Relaxed point defects in GeS2 (P21/c)

Each is one defect in a periodic cell, named by the atoms that it adds and removes. Nearby atoms may have rearranged, and its site needn't be the most stable one. Unless it was free, the lattice is the bulk crystal's, which may come from another functional.

Ni in place of one Ge atom (Ge31NiS64, charge +2), loosely relaxed in r2SCAN+rVV10:
96
Lattice="6.5523 0 11.4484 6.886 0 -11.4385 0 16.1224 0" pbc="T T T"
S 7.367 5.277 -10.205
S 8.014 10.87 -9.024
Ge 5.818 10.483 -8.919
Ge 5.673 4.916 -8.801
Ge 8.035 12.975 -8.308
Ge 7.942 2.431 -8.164
S 5.746 2.851 -7.945
S 9.193 4.056 -7.257
S 8.377 0.535 -7.077
S 5.562 6.294 -7.073
S 4.973 9.866 -6.936
S 6.348 13.341 -6.89
S 3.706 2.723 -4.688
S 7.283 2.914 -4.654
S 8.628 6.314 -4.748
S 5.387 15.521 -4.499
S 7.981 9.823 -4.42
S 4.602 12.032 -4.221
S 10.017 3.126 -3.598
Ge 5.468 3.315 -3.499
Ge 9.142 8.139 -3.526
S 4.5 8.505 -3.461
S 11.339 8.467 -3.55
S 8.037 13.238 -3.457
Ge 2.29 8.172 -3.361
Ge 5.844 13.649 -3.323
Ge 2.186 2.458 -3.066
Ni 8.167 1.976 -2.829
Ge 7.715 5.711 -2.833
Ge 11.322 10.482 -2.564
Ge 4.565 10.552 -2.565
Ge 7.988 11.152 -2.632
Ge 4.748 0.062 -2.486
S 5.539 5.32 -2.548
Ge 11.022 16.015 -2.051
S 2.638 0.555 -1.965
S 8.993 3.829 -1.973
S 8.799 0.149 -1.911
S 6.104 1.866 -1.817
S 2.265 3.999 -1.494
S 8.321 7.409 -1.546
S 1.507 7.568 -1.333
S 5.213 14.387 -1.292
S 9.587 10.672 -1.173
S 6.295 10.845 -1.207
S 2.875 10.858 -1.148
S 11.629 14.127 -1.065
S 11.97 1.636 -0.919
S 7.217 5.315 1.004
S 10.614 5.236 1.143
S 3.857 5.41 1.08
S 1.752 1.815 1.243
S 8.629 1.824 1.166
S 5.203 8.656 1.342
S 11.964 8.595 1.4
S 1.162 14.341 1.377
S 7.913 14.359 1.358
S 4.503 12.194 1.523
S 11.191 12.12 1.56
S 4.454 15.708 2.224
S 11.219 15.684 2.259
Ge 2.253 16.052 2.334
Ge 9.02 16.06 2.309
Ge 5.536 4.94 2.446
S 7.844 10.919 2.399
Ge 8.863 5.612 2.468
Ge 5.647 10.525 2.485
Ge 2.214 5.596 2.579
Ge 7.705 2.444 3.122
S 5.508 2.81 3.092
Ge 7.851 13.016 3.136
Ge 11.201 13.638 3.171
Ge 4.485 13.682 3.161
Ge 4.43 8.011 3.342
S 8.865 7.655 3.352
Ge 11.07 8.013 3.37
S 2.225 7.635 3.477
S 8.748 4.146 4.131
S 5.56 6.274 4.225
S 8.142 0.584 4.272
S 4.875 9.869 4.484
S 2.784 13.397 4.57
S 6.18 13.42 4.56
S 9.487 13.436 4.578
S 8.307 6.283 6.993
S 7.798 9.894 7.103
S 6.793 2.483 7.234
S 4.421 12.002 7.26
S 4.912 15.593 7.332
S 7.708 13.368 8.165
Ge 5.499 13.655 8.314
Ge 5.359 3.049 8.853
Ge 7.775 11.25 8.869
Ge 7.64 5.676 9.033
S 5.441 5.199 9.35
S 6.11 10.789 10.288

Ni in place of one Ge atom (Ge31NiS64, charge +4), loosely relaxed in r2SCAN+rVV10:
96
Lattice="6.5523 0 11.4484 6.886 0 -11.4385 0 16.1224 0" pbc="T T T"
S 7.33 5.407 -10.047
S 7.933 11.106 -9.024
Ge 5.737 10.701 -8.894
Ge 5.586 5.162 -8.652
Ge 7.98 13.193 -8.241
Ge 7.747 2.473 -7.98
S 5.682 3.138 -7.658
S 9.278 4.231 -7.039
S 5.398 6.567 -6.962
S 8.326 0.645 -6.906
S 4.912 10.116 -6.896
S 6.276 13.539 -6.857
S 8.221 5.529 -5.717
Ni 8.841 7.514 -5.596
S 3.945 2.372 -4.606
S 10.697 2.527 -4.416
S 7.665 9 -4.392
S 7.355 2.642 -4.314
S 5.532 15.484 -4.18
S 4.556 12.054 -4.122
S 4.216 8.601 -3.915
Ge 7.721 4.932 -3.464
S 8.649 7.447 -3.48
S 8.028 12.872 -3.351
Ge 2.224 7.899 -3.321
Ge 2.262 2.183 -3.132
Ge 5.412 2.97 -3.085
Ge 5.872 13.555 -3.105
Ge 9.104 2.281 -2.89
S 5.601 5.195 -2.876
Ge 7.979 10.769 -2.664
Ge 4.506 10.432 -2.646
Ge 11.459 10.462 -2.458
S 2.361 0.179 -2.16
Ge 4.59 16.034 -2.211
Ge 11.305 16.078 -2.115
S 9.078 0.334 -1.891
S 9 4.234 -1.765
S 2.42 3.767 -1.556
S 5.518 1.757 -1.254
S 1.693 7.27 -1.272
S 9.598 10.012 -1.336
S 6.288 10.238 -1.324
S 12.358 1.707 -1.205
S 2.902 10.574 -1.101
S 5.157 14.199 -1.082
S 11.803 14.198 -1.058
S 8.507 2.013 1.227
S 10.586 5.419 1.244
S 7.162 5.504 1.174
S 3.839 5.515 1.252
S 7.844 14.519 1.414
S 1.788 2.093 1.494
S 5.135 8.781 1.521
S 11.88 8.782 1.467
S 1.158 14.602 1.466
S 4.385 12.3 1.631
S 11.063 12.294 1.589
S 11.163 15.858 2.224
Ge 8.966 0.116 2.32
S 7.795 11.081 2.428
S 4.471 15.882 2.374
Ge 2.286 0.119 2.488
Ge 5.552 5.088 2.642
Ge 8.844 5.77 2.602
Ge 5.612 10.711 2.591
Ge 2.186 5.794 2.654
Ge 7.736 2.59 3.242
Ge 7.824 13.182 3.188
Ge 11.141 13.841 3.184
S 5.523 2.991 3.335
Ge 4.441 13.821 3.256
S 8.755 7.84 3.438
Ge 10.939 8.271 3.428
Ge 4.512 8.195 3.558
S 2.193 7.857 3.658
S 8.825 4.274 4.24
S 8.171 0.706 4.337
S 5.44 6.391 4.467
S 4.901 10.068 4.645
S 6.139 13.497 4.63
S 9.457 13.618 4.624
S 2.726 13.573 4.66
S 7.112 2.576 6.966
S 8.297 6.087 6.981
S 5.11 15.518 7.261
S 7.228 9.559 7.381
S 4.38 11.981 7.401
S 5.484 8.63 7.963
S 7.791 13.133 8.117
Ge 5.595 13.632 8.329
Ge 5.491 2.997 8.432
Ge 7.709 5.397 9.038
Ge 7.717 11.191 9.139
S 5.514 5.081 9.211
S 6.055 10.977 10.555

Ni in place of one Ge atom (Ge31NiS64, charge -4, atomic moments summing to 1.7 μB), loosely relaxed in r2SCAN+rVV10:
96
Lattice="6.5523 0 11.4484 6.886 0 -11.4385 0 16.1224 0" pbc="T T T"
S 7.384 5.353 -10.328
Ge 5.694 4.963 -8.925
Ge 5.761 10.602 -8.872
S 7.968 10.926 -8.888
S 5.723 2.855 -8.23
Ge 7.929 2.463 -8.116
Ge 7.933 13.021 -8.109
S 8.992 4.215 -7.206
S 5.629 6.302 -7.143
S 8.258 0.62 -6.913
S 4.933 9.888 -6.899
S 6.148 13.319 -6.816
S 9.432 13.387 -6.546
S 4.008 2.607 -4.687
S 7.372 2.726 -4.602
S 8.555 6.332 -4.472
S 5.33 15.551 -4.302
S 7.98 9.929 -4.237
S 4.565 12.039 -4.118
Ge 2.322 8.082 -3.367
S 4.522 8.493 -3.379
Ge 2.28 2.391 -3.326
Ge 5.698 3.108 -3.301
Ge 8.95 8.141 -3.273
Ni 9.121 2.583 -3.212
S 11.16 8.415 -3.134
S 7.91 13.331 -3.113
Ge 5.711 13.705 -3.13
S 5.471 5.245 -2.653
Ge 7.678 5.609 -2.497
Ge 4.518 10.543 -2.489
Ge 11.069 0.013 -2.389
S 2.259 0.382 -2.353
Ge 7.91 11.224 -2.427
Ge 4.472 0.104 -2.34
Ge 11.197 10.499 -2.325
S 9.003 0.565 -2.17
S 2.227 3.869 -1.66
S 12.457 1.64 -1.584
S 8.677 3.977 -1.52
S 5.517 1.844 -1.437
S 1.466 7.393 -1.419
S 7.957 7.561 -1.374
S 11.637 14.246 -1.279
S 4.859 14.357 -1.165
S 2.807 10.768 -1.085
S 6.176 10.855 -1.059
S 9.487 10.8 -0.927
S 8.693 14.427 0.77
S 8.793 2.001 1.012
S 3.867 5.314 1.092
S 7.17 5.411 1.082
S 10.619 5.371 1.064
S 2.021 1.774 1.423
S 5.211 8.672 1.394
S 11.951 8.695 1.427
S 11.212 12.228 1.558
S 1.253 14.386 1.584
S 4.277 12.164 1.895
Ge 9.265 0.016 1.95
S 7.798 11.084 2.231
S 11.435 15.823 2.426
Ge 5.541 4.908 2.505
Ge 2.19 5.617 2.524
Ge 8.892 5.609 2.458
Ge 5.714 10.565 2.555
Ge 2.363 16.035 2.635
Ge 7.477 13.438 2.714
S 4.528 15.604 2.794
Ge 7.847 2.414 2.985
S 5.629 2.773 3.069
Ge 11.028 13.756 3.194
S 8.906 7.642 3.378
S 2.236 7.656 3.414
Ge 4.455 8.006 3.374
Ge 11.098 8.038 3.382
Ge 4.448 13.516 3.692
S 8.189 0.453 3.94
S 8.865 4.112 4.084
S 5.449 6.208 4.299
S 9.222 13.516 4.377
S 5.007 9.778 4.57
S 6.038 12.999 5.023
S 3.846 2.538 6.668
S 7.188 2.695 6.703
S 8.488 6.24 6.893
S 4.968 15.453 7.023
S 7.771 9.797 7.16
S 4.462 11.799 7.347
Ge 5.42 2.959 8.065
S 7.722 13.24 8.177
Ge 5.496 13.629 8.152
S 5.447 5.1 8.823
Ge 7.615 5.52 8.845
Ge 7.702 11.165 8.925
S 6.096 10.743 10.415

Ni in place of one Ge atom (Ge31NiS64, charge -3, atomic moments summing to 1 μB), loosely relaxed in r2SCAN+rVV10:
96
Lattice="6.5523 0 11.4484 6.886 0 -11.4385 0 16.1224 0" pbc="T T T"
S 7.314 5.274 -10.282
S 7.98 10.88 -8.962
Ge 5.622 4.938 -8.875
Ge 5.776 10.499 -8.923
Ge 7.841 2.451 -8.224
S 5.635 2.827 -8.16
Ge 8.004 12.973 -8.219
S 8.965 4.107 -7.251
S 8.241 0.569 -7.081
S 5.553 6.258 -7.089
S 4.952 9.878 -6.928
S 6.317 13.35 -6.812
S 7.26 2.697 -4.57
S 10.681 2.722 -4.605
S 3.948 2.756 -4.587
S 8.638 6.232 -4.52
S 5.17 15.558 -4.39
S 7.922 9.885 -4.328
S 4.471 12.032 -4.092
Ge 8.99 8.229 -3.463
S 7.904 13.288 -3.492
Ge 2.437 8.15 -3.364
S 4.617 8.508 -3.438
S 11.235 8.469 -3.44
Ge 5.806 13.655 -3.286
Ge 2.253 2.446 -3.18
Ge 8.976 2.45 -3.189
Ge 5.6 3.129 -3.138
Ni 8.105 11.275 -2.567
Ge 7.858 5.661 -2.533
Ge 4.462 0.009 -2.376
S 5.646 5.223 -2.428
Ge 11.211 10.44 -2.382
Ge 4.716 10.552 -2.44
Ge 11.198 0.023 -2.343
S 2.252 0.428 -2.252
S 8.997 0.4 -2.312
S 8.946 3.934 -1.556
S 2.21 3.942 -1.548
S 5.53 1.753 -1.404
S 12.268 1.774 -1.401
S 1.563 7.49 -1.384
S 8.242 7.518 -1.416
S 4.984 14.316 -1.251
S 11.637 14.316 -1.167
S 2.895 10.694 -1.111
S 6.398 10.835 -1.14
S 9.585 10.63 -1.002
S 10.549 5.355 1.12
S 5.183 8.795 1.07
S 1.768 1.791 1.231
S 8.553 1.808 1.228
S 7.122 5.309 1.164
S 3.833 5.366 1.212
S 11.929 8.605 1.414
S 1.155 14.328 1.444
S 7.89 14.372 1.397
S 11.196 12.169 1.548
S 4.543 12.314 1.474
Ge 5.597 10.53 2.341
S 11.184 15.687 2.334
S 7.818 10.919 2.372
S 4.419 15.733 2.379
Ge 2.221 16.059 2.386
Ge 8.985 16.059 2.365
Ge 8.831 5.619 2.52
Ge 2.093 5.663 2.588
Ge 5.48 4.96 2.669
Ge 7.832 12.983 3.145
Ge 7.718 2.448 3.209
Ge 4.357 7.984 3.159
Ge 11.194 13.628 3.216
Ge 4.457 13.651 3.218
S 5.522 2.805 3.269
S 8.864 7.653 3.431
Ge 11.073 8.01 3.395
S 2.053 7.646 3.507
S 8.862 4.119 4.16
S 4.799 9.895 4.323
S 8.154 0.575 4.35
S 5.504 6.268 4.41
S 2.766 13.372 4.647
S 6.182 13.405 4.589
S 9.467 13.385 4.601
S 7.111 2.727 6.861
S 8.517 6.266 6.945
S 7.825 9.811 7.135
S 5.163 15.495 7.137
S 4.438 11.938 7.36
S 7.769 13.272 8.219
Ge 5.432 3.131 8.275
Ge 5.56 13.594 8.289
Ge 7.676 5.641 8.913
Ge 7.818 11.148 8.925
S 5.468 5.243 8.965
S 6.144 10.766 10.329

Ni in place of one Ge atom (Ge31NiS64, charge -1, atomic moments summing to 2.4 μB), loosely relaxed in r2SCAN+rVV10:
96
Lattice="6.5523 0 11.4484 6.886 0 -11.4385 0 16.1224 0" pbc="T T T"
S 7.333 5.325 -10.312
S 7.969 10.905 -8.997
Ge 5.662 4.96 -8.876
Ge 5.769 10.523 -8.916
Ge 7.993 13 -8.257
Ge 7.876 2.458 -8.243
S 5.678 2.854 -8.158
S 9.017 4.132 -7.288
S 8.285 0.579 -7.106
S 5.627 6.3 -7.104
S 4.973 9.889 -6.916
S 6.319 13.369 -6.827
S 3.955 2.703 -4.619
S 7.279 2.692 -4.605
S 10.687 2.7 -4.6
S 8.691 6.235 -4.496
S 7.989 9.827 -4.313
S 5.273 15.522 -4.338
S 4.481 12.024 -4.097
Ge 2.371 8.128 -3.37
Ge 9.064 8.154 -3.374
S 4.563 8.482 -3.436
S 11.277 8.487 -3.383
S 7.912 13.221 -3.297
Ge 2.263 2.428 -3.198
Ge 8.973 2.421 -3.203
Ge 5.606 3.109 -3.186
Ge 5.758 13.633 -3.198
Ni 7.914 11.172 -2.6
S 5.636 5.217 -2.498
Ge 7.844 5.612 -2.535
Ge 4.601 10.513 -2.466
Ge 11.224 10.523 -2.452
Ge 4.49 0.025 -2.348
Ge 11.196 0.022 -2.336
S 2.282 0.407 -2.267
S 8.992 0.379 -2.309
S 2.233 3.932 -1.572
S 8.929 3.904 -1.56
S 5.567 1.77 -1.415
S 12.262 1.759 -1.379
S 1.526 7.476 -1.389
S 8.231 7.473 -1.388
S 4.963 14.317 -1.195
S 11.628 14.29 -1.193
S 2.842 10.698 -1.087
S 6.295 10.831 -1.141
S 9.507 10.783 -1.136
S 3.865 5.346 1.099
S 7.176 5.343 1.128
S 10.583 5.364 1.121
S 1.791 1.809 1.206
S 8.543 1.821 1.217
S 5.197 8.646 1.35
S 11.907 8.641 1.407
S 1.143 14.347 1.41
S 7.886 14.367 1.389
S 4.489 12.218 1.53
S 11.174 12.19 1.575
S 4.433 15.712 2.306
S 11.172 15.71 2.328
Ge 2.232 16.068 2.349
S 7.82 10.914 2.411
Ge 8.97 16.074 2.356
Ge 2.157 5.618 2.505
Ge 8.873 5.63 2.522
Ge 5.619 10.53 2.471
Ge 5.5 4.958 2.551
Ge 7.719 2.462 3.2
Ge 7.833 13.009 3.151
Ge 4.447 13.666 3.203
Ge 11.175 13.666 3.228
S 5.52 2.852 3.272
Ge 4.367 8.032 3.342
S 2.165 7.655 3.405
S 8.884 7.656 3.449
Ge 11.089 8.025 3.399
S 8.845 4.14 4.164
S 8.125 0.584 4.337
S 5.452 6.313 4.309
S 4.807 9.899 4.468
S 2.75 13.39 4.621
S 6.159 13.386 4.58
S 9.453 13.413 4.616
S 7.105 2.706 6.869
S 8.467 6.259 6.935
S 7.786 9.821 7.147
S 5.175 15.53 7.133
S 4.472 11.974 7.292
S 7.785 13.273 8.22
Ge 5.431 3.104 8.292
Ge 5.582 13.636 8.264
Ge 7.653 5.611 8.915
Ge 7.769 11.159 8.931
S 5.452 5.213 8.993
S 6.082 10.825 10.344

Ni in place of one Ge atom (Ge31NiS64, charge +1, atomic moments summing to 2.4 μB), loosely relaxed in r2SCAN+rVV10:
96
Lattice="6.5523 0 11.4484 6.886 0 -11.4385 0 16.1224 0" pbc="T T T"
S 7.388 5.327 -10.233
S 8.001 10.898 -9.041
Ge 5.678 4.93 -8.857
Ge 5.807 10.497 -8.928
Ge 8.024 13.005 -8.334
Ge 7.913 2.435 -8.225
S 5.712 2.83 -8.129
S 9.094 4.064 -7.23
S 8.338 0.536 -7.134
S 5.593 6.276 -7.093
S 5 9.867 -6.934
S 6.342 13.377 -6.913
S 7.255 2.564 -4.677
S 3.735 2.695 -4.69
S 8.762 6.247 -4.679
S 7.998 9.762 -4.409
S 5.292 15.521 -4.438
S 4.538 12.033 -4.218
S 10.203 3.148 -3.683
Ge 5.517 3.166 -3.477
Ge 9.167 8.102 -3.48
S 4.49 8.501 -3.508
S 11.352 8.496 -3.508
S 7.949 13.209 -3.457
Ge 2.286 8.167 -3.376
Ge 5.768 13.649 -3.288
Ge 2.174 2.459 -3.108
Ni 8.103 1.9 -2.751
Ge 7.874 5.613 -2.758
S 5.682 5.236 -2.658
Ge 7.947 11.13 -2.651
Ge 4.541 10.533 -2.589
Ge 11.306 10.523 -2.558
Ge 4.602 0.048 -2.419
S 2.426 0.47 -2.119
Ge 11.071 16.093 -2.065
S 9.163 3.76 -1.983
S 8.851 0.112 -1.823
S 5.827 1.838 -1.656
S 2.346 3.985 -1.52
S 8.324 7.39 -1.51
S 1.584 7.575 -1.324
S 5.088 14.345 -1.259
S 9.558 10.693 -1.185
S 6.266 10.79 -1.222
S 2.859 10.851 -1.164
S 11.694 14.198 -1.074
S 12.164 1.658 -1.008
S 7.211 5.32 1.059
S 10.601 5.308 1.123
S 3.858 5.399 1.135
S 1.822 1.842 1.207
S 8.57 1.855 1.191
S 1.184 14.354 1.336
S 11.949 8.611 1.394
S 5.202 8.653 1.36
S 7.89 14.375 1.364
S 11.179 12.131 1.549
S 4.503 12.191 1.52
S 4.466 15.713 2.223
S 11.185 15.698 2.231
Ge 2.266 16.07 2.296
Ge 8.989 16.087 2.306
S 7.839 10.929 2.404
Ge 5.536 4.95 2.506
Ge 8.879 5.624 2.496
Ge 5.644 10.529 2.491
Ge 2.191 5.607 2.609
Ge 7.845 13.029 3.137
Ge 7.719 2.467 3.172
S 5.521 2.837 3.202
Ge 4.482 13.686 3.152
Ge 11.191 13.661 3.151
S 8.89 7.658 3.405
Ge 4.424 8.024 3.366
Ge 11.098 8.008 3.378
S 2.224 7.647 3.5
S 8.794 4.159 4.16
S 8.152 0.592 4.297
S 5.55 6.3 4.273
S 4.87 9.892 4.495
S 2.772 13.412 4.552
S 6.169 13.419 4.56
S 9.485 13.454 4.569
S 8.297 6.278 7
S 7.769 9.885 7.107
S 6.836 2.67 7.153
S 4.388 12.043 7.268
S 4.915 15.627 7.3
S 7.698 13.361 8.123
Ge 5.493 13.699 8.297
Ge 5.385 3.135 8.784
Ge 7.758 11.257 8.859
Ge 7.693 5.67 9.065
S 5.522 5.241 9.436
S 6.096 10.834 10.291

Ni in place of one Ge atom (Ge31NiS64, charge +3, atomic moments summing to 0.7 μB), loosely relaxed in r2SCAN+rVV10:
96
Lattice="6.5523 0 11.4484 6.886 0 -11.4385 0 16.1224 0" pbc="T T T"
S 7.322 5.377 -10.12
S 7.973 10.995 -9.023
Ge 5.786 10.573 -8.866
Ge 5.603 5.024 -8.728
Ge 7.985 13.09 -8.273
Ge 7.735 2.406 -8.144
S 5.601 2.93 -7.93
S 8.992 7.72 -7.671
S 9.134 4.012 -7.191
S 8.261 0.56 -7.045
S 5.591 6.356 -6.952
S 6.288 13.455 -6.875
S 5.055 9.974 -6.828
Ni 8.851 7.657 -5.442
S 9.31 5.661 -5.064
S 3.907 2.531 -4.639
S 10.681 2.497 -4.447
S 7.387 2.684 -4.42
S 8.014 9.58 -4.377
S 4.558 12.078 -4.153
S 5.364 15.605 -4.236
S 4.421 8.525 -3.65
Ge 7.864 4.795 -3.554
S 11.151 8.529 -3.572
Ge 2.246 8.059 -3.427
S 9.114 8.168 -3.357
S 7.93 13.19 -3.32
Ge 5.428 3.107 -3.175
Ge 2.236 2.345 -3.137
Ge 5.729 13.691 -3.143
S 5.775 5.333 -3.044
Ge 9.099 2.203 -2.915
Ge 4.479 10.493 -2.611
Ge 11.261 10.544 -2.452
Ge 7.901 11.166 -2.487
Ge 4.518 0.061 -2.232
S 2.311 0.35 -2.149
Ge 11.277 16.068 -2.131
S 9.026 0.245 -1.969
S 8.911 4.071 -1.704
S 2.371 3.922 -1.575
S 1.557 7.421 -1.39
S 5.525 1.904 -1.336
S 12.26 1.743 -1.221
S 6.219 10.557 -1.212
S 9.501 10.566 -1.093
S 2.829 10.702 -1.145
S 11.756 14.195 -1.061
S 5.048 14.336 -1.11
S 8.487 1.911 1.206
S 10.554 5.407 1.239
S 7.143 5.52 1.23
S 1.725 1.922 1.309
S 3.795 5.533 1.303
S 1.154 14.443 1.395
S 7.832 14.413 1.397
S 5.02 8.712 1.53
S 11.92 8.651 1.516
S 11.12 12.165 1.598
S 4.397 12.254 1.587
S 11.135 15.747 2.216
Ge 8.939 0.018 2.312
S 4.437 15.814 2.319
Ge 2.239 0.012 2.376
S 7.745 10.968 2.452
Ge 8.845 5.718 2.642
Ge 5.548 10.628 2.586
Ge 5.507 5.056 2.664
Ge 2.104 5.644 2.723
Ge 7.716 2.518 3.215
Ge 7.802 13.08 3.177
Ge 11.14 13.729 3.174
Ge 4.437 13.765 3.217
S 5.515 2.942 3.324
Ge 11.095 8.108 3.526
S 8.896 7.733 3.601
Ge 4.403 8.129 3.578
S 8.829 4.174 4.23
S 8.142 0.63 4.319
S 5.428 6.365 4.486
S 4.809 10.024 4.635
S 2.725 13.508 4.623
S 6.124 13.454 4.609
S 9.447 13.5 4.603
S 7.083 2.612 6.939
S 8.39 6.177 6.91
S 7.591 9.736 7.148
S 5.099 15.53 7.256
S 4.334 12.019 7.361
S 7.745 13.201 8.15
Ge 5.574 13.634 8.321
Ge 5.461 3.027 8.403
Ge 7.688 5.54 8.935
Ge 7.713 11.11 8.896
S 5.488 5.133 9.1
S 6.065 10.724 10.37
